Relaxed structures: Pm-3m ScAl3(111) on R-3m YOF(0001)

3 cells of ScAl3(111) on 7 of YOF(0001), with [1-21] along [41-50]; the film is strained by +0.2% and +0.2% in the plane and +0.1% along its normal. The learned potential PET-MAD placed the film on the substrate, for up to three pairs of terminations. DFT then relaxed up to 6 Å on each side of the interface, with the rest of the substrate held and the rest of the film rigid, and the same atoms of each slab alone.

The interface (45 Al, 42 F, 42 O, 15 Sc and 42 Y atoms), relaxed in r2SCAN+rVV10:
186
Lattice="-1.893 9.8364 0 -7.5721 -6.5576 0 0 0 43.2" pbc="T T F"
F -7.569 -2.182 6.891
F -3.784 -2.182 6.891
F -5.677 1.097 6.891
F -1.891 1.097 6.891
F -7.569 4.375 6.891
F -3.784 4.375 6.891
F -1.891 7.654 6.891
Y -7.572 -4.372 7.953
Y -5.679 -1.093 7.953
Y -1.893 -1.093 7.953
Y -7.572 2.186 7.953
Y -3.786 2.185 7.953
Y -5.679 5.464 7.953
Y -1.893 5.464 7.953
O -5.678 -3.279 8.524
O -7.571 0 8.524
O -3.784 0 8.524
O -9.464 3.279 8.524
O -5.678 3.279 8.524
O -1.892 3.279 8.524
O -3.784 6.558 8.524
O -7.572 -4.371 10.209
O -5.678 -1.092 10.209
O -1.893 -1.092 10.209
O -7.572 2.186 10.209
O -3.785 2.186 10.209
O -5.678 5.465 10.209
O -1.893 5.465 10.209
Y -5.68 -3.278 10.772
Y -7.573 0 10.772
Y -3.787 0 10.772
Y -0.001 0.001 10.772
Y -5.68 3.279 10.772
Y -1.894 3.279 10.772
Y -3.787 6.558 10.772
F -7.572 -2.186 11.831
F -3.786 -2.186 11.831
F -5.679 1.093 11.831
F -1.893 1.093 11.831
F -7.572 4.372 11.831
F -3.786 4.372 11.831
F -1.893 7.65 11.831
F -5.679 -3.279 13.188
F -7.572 0 13.188
F -3.786 0 13.188
F 0 0 13.188
F -5.679 3.279 13.188
F -1.893 3.279 13.188
F -3.786 6.558 13.188
Y -7.572 -2.186 14.234
Y -3.786 -2.186 14.234
Y -5.679 1.093 14.234
Y -1.893 1.093 14.234
Y -7.572 4.372 14.234
Y -3.786 4.372 14.234
Y -1.893 7.65 14.234
O -7.572 -4.372 14.79
O -5.679 -1.093 14.79
O -1.893 -1.093 14.79
O -7.572 2.186 14.79
O -3.786 2.186 14.79
O -5.679 5.465 14.79
O -1.893 5.465 14.79
O -7.572 -2.186 16.507
O -3.786 -2.186 16.507
O -5.679 1.093 16.507
O -1.893 1.093 16.507
O -7.572 4.372 16.507
O -3.786 4.372 16.507
O -1.893 7.65 16.507
Y -7.572 -4.372 17.062
Y -5.679 -1.093 17.062
Y -1.893 -1.093 17.062
Y -7.572 2.186 17.062
Y -3.786 2.186 17.062
Y -5.679 5.465 17.062
Y -1.893 5.465 17.062
F -5.679 -3.279 18.109
F -7.572 0 18.109
F -3.786 0 18.109
F 0 0 18.109
F -5.679 3.279 18.109
F -1.893 3.279 18.109
F -3.786 6.558 18.109
F -7.586 -4.375 19.469
F -5.675 -1.078 19.469
F -1.926 -1.1 19.469
F -7.56 2.218 19.469
F -3.786 2.187 19.456
F -1.87 5.439 19.47
F -5.668 5.454 19.469
Y -7.554 0.012 20.483
Y -3.826 -0.021 20.534
Y -0.018 0.009 20.482
Y -5.676 3.324 20.536
Y -1.855 3.256 20.535
Y -3.783 6.537 20.482
Y -5.679 -3.279 20.552
O -1.892 7.651 21.004
O -7.517 -2.186 21.097
O -3.813 -2.233 21.097
O -1.962 1.069 21.084
O -5.665 1.165 21.086
O -3.73 4.326 21.086
O -7.599 4.419 21.098
O -7.558 0.02 22.673
O -0.025 0.002 22.672
O -3.774 6.54 22.671
O -3.902 -0.12 22.816
O -1.73 3.237 22.817
O -5.723 3.442 22.817
O -5.678 -3.279 23.038
Y -1.893 7.651 23.244
Y -1.966 1.018 23.331
Y -5.707 1.192 23.337
Y -3.685 4.349 23.337
Y -3.68 -2.253 23.383
Y -7.566 -2.061 23.384
Y -7.682 4.314 23.382
F -3.784 2.186 24.084
F -1.837 -1.148 24.237
F -7.649 2.167 24.227
F -1.868 5.543 24.23
F -7.813 -5.047 24.767
F -6.145 -0.555 24.766
F -4.973 5.604 24.765
Sc -6.298 -0.063 26.878
Sc -0.581 1.135 26.868
Sc -4.478 5.485 26.881
Al -3.434 0.569 26.96
Al -8.179 2.169 26.994
Al -5.365 2.687 26.952
Al -2.567 3.309 26.964
Al -1.609 5.997 26.99
Al -3.469 8.218 27.001
Al -7.328 -2.703 27.078
Al -4.361 -2.145 27.076
Al -7.244 4.851 27.072
Al -1.893 0.002 29.346
Al -6.622 1.642 29.344
Al -2.848 4.918 29.343
Sc -5.681 -3.277 29.441
Al -7.583 -1.09 29.368
Al -4.717 -0.535 29.355
Al -0.961 2.749 29.356
Al -8.519 3.814 29.363
Al -5.683 4.349 29.355
Al -4.721 7.108 29.372
Sc -3.788 2.186 29.463
Sc -1.894 7.653 29.488
Al -6.941 -4.368 31.762
Al -5.995 -1.636 31.756
Sc -3.156 -1.092 31.758
Al -7.893 0.547 31.76
Al -5.048 1.097 31.762
Al -2.214 1.64 31.76
Sc -6.942 3.28 31.758
Al -4.101 3.828 31.756
Sc -1.263 4.373 31.758
Al -6 6.012 31.76
Al -3.155 6.561 31.762
Al -2.208 9.293 31.756
Al -7.27 -2.722 34.138
Al -4.411 -2.174 34.136
Sc -6.31 0.006 34.074
Al -3.468 0.538 34.136
Sc -0.631 1.099 34.074
Al -8.197 2.197 34.136
Al -5.377 2.742 34.138
Al -2.518 3.29 34.136
Al -7.254 4.91 34.136
Sc -4.417 5.47 34.074
Al -1.575 6.003 34.136
Al -3.484 8.207 34.138
Sc -5.682 -3.271 36.451
Al -7.593 -1.1 36.535
Al -4.71 -0.551 36.532
Al -1.914 -0.008 36.535
Al -6.632 1.667 36.532
Sc -3.789 2.194 36.451
Al -0.953 2.76 36.532
Al -8.496 3.82 36.532
Al -5.7 4.364 36.535
Al -2.817 4.913 36.532
Al -4.739 7.131 36.532
Sc -1.896 7.659 36.451

The strained slab of Pm-3m ScAl3(111) alone (45 Al and 15 Sc atoms), relaxed in r2SCAN+rVV10:
60
Lattice="-1.893 9.8364 0 -7.5721 -6.5576 0 0 0 23.04" pbc="T T F"
Al -7.279 -2.717 6.683
Al -4.399 -2.162 6.693
Al -3.466 0.53 6.694
Al -8.185 2.21 6.693
Al -5.385 2.748 6.683
Al -2.506 3.303 6.693
Al -7.252 4.902 6.694
Al -1.573 5.994 6.694
Al -3.492 8.212 6.683
Sc -6.311 0.008 6.841
Sc -0.632 1.101 6.841
Sc -4.418 5.473 6.841
Al -7.586 -1.104 9.139
Al -4.714 -0.546 9.133
Al -1.907 -0.011 9.139
Al -6.625 1.668 9.139
Al -0.946 2.761 9.139
Al -8.5 3.826 9.133
Al -5.693 4.361 9.139
Al -2.821 4.919 9.133
Al -4.732 7.133 9.139
Sc -5.677 -3.272 9.189
Sc -3.784 2.192 9.19
Sc -1.891 7.657 9.19
Al -6.936 -4.364 11.522
Al -5.99 -1.632 11.516
Sc -3.151 -1.088 11.519
Al -7.888 0.551 11.52
Al -5.043 1.101 11.522
Al -2.209 1.644 11.52
Sc -6.937 3.284 11.519
Al -4.096 3.832 11.516
Sc -1.258 4.377 11.519
Al -5.995 6.016 11.52
Al -3.15 6.565 11.522
Al -2.204 9.297 11.516
Sc -6.305 0.01 13.834
Sc -0.626 1.103 13.834
Sc -4.412 5.474 13.834
Al -7.265 -2.718 13.898
Al -4.406 -2.17 13.896
Al -3.463 0.542 13.897
Al -8.192 2.201 13.896
Al -5.372 2.746 13.898
Al -2.513 3.295 13.896
Al -7.249 4.914 13.897
Al -1.57 6.007 13.897
Al -3.479 8.211 13.898
Sc -5.677 -3.267 16.211
Sc -3.784 2.198 16.211
Sc -1.891 7.663 16.211
Al -7.588 -1.096 16.295
Al -4.705 -0.547 16.292
Al -1.909 -0.004 16.295
Al -6.627 1.671 16.292
Al -0.948 2.763 16.292
Al -8.491 3.824 16.292
Al -5.695 4.368 16.295
Al -2.812 4.918 16.292
Al -4.734 7.135 16.292
